Fr2KYI6 (Fm-3m)

Fr2KYI6 was built from Fr2KYBr6 (Fm-3m; itself a constructed crystal) by replacing Br by I.

We optimised the atoms and lattice with plane-wave r2SCAN in our DFT code, keeping the symmetry. We then ran the hybrid HSE06 (VASP) on the result. For comparison we relaxed it with PBEsol (VASP) and r2SCAN+SOC (our DFT code).

Computing times, on virtual CPUs of a shared AMD EPYC server
Method | k-points | One run
r2SCAN (our DFT code) | 4×4×4 | 67 s on 1 CPU
PBEsol (VASP) | 4×4×4 | not given
r2SCAN+SOC (our DFT code) | 4×4×4 | 91 s on 4 CPUs
MS1 (VASP) | 4×4×4 | not given
HSE06 (VASP) | 2×2×2 | not given
RS-DDH (our DFT code) | 2×2×2 | 78 s on 2 CPUs
One run is the wall time to compute the 10-atom cell from scratch, at fixed geometry with those k-points, plus any analysis of its bands, orbitals and charges, which differs between methods. One run of RS-DDH (our DFT code) leaves out the run for its permittivity. Semilocal runs correct the energies, forces and stresses of HSE06 (VASP) for a coarse k-mesh, and a single run's time leaves them out.

The formation energy's elemental references include the I2 molecule. The HSE06 k-mesh is coarse, which can put its gap about 0.05 eV off.

data_Fr2KYI6
_symmetry_space_group_name_H-M 'Fm-3m'
_symmetry_Int_Tables_number 225
_cell_length_a 12.7
_cell_length_b 12.7
_cell_length_c 12.7
_cell_angle_alpha 90
_cell_angle_beta 90
_cell_angle_gamma 90
loop_
_atom_site_label
_atom_site_fract_x
_atom_site_fract_y
_atom_site_fract_z
K1 0 0 0
I1 0 0 0.2628
Y1 0 0 0.5
Fr1 0.25 0.25 0.25

K has 6 I at 3.34 Å; Y has 6 I at 3.01 Å.

Property | Method and value
Band gap (eV) | r2SCAN gives 3.73, HSE06 gives 4.36, PBEsol gives 3.22, r2SCAN+SOC gives 3.52
Formation energy (eV/atom) | r2SCAN gives −1.858, PBEsol gives −1.637, r2SCAN+SOC gives −1.843
Volume per atom (Å³) | r2SCAN gives 51.21, PBEsol gives 48.97, r2SCAN+SOC gives 51.19
Harmonic-mean hole mass (m_e) | r2SCAN+SOC gives 1.29
Mean electronic permittivity | r2SCAN gives 3.12, PBEsol gives 3.46
Highest TO phonon at Γ (cm⁻¹) | r2SCAN gives 166, PBEsol gives 170

In r2SCAN the gap is direct; the valence edge is mainly I p; the conduction edge is mainly Y d. The hybrid RS-DDH in our DFT code disagrees on the band gap, giving 5.52 eV.

At 0 K, r2SCAN finds a vibration that is very soft or unstable.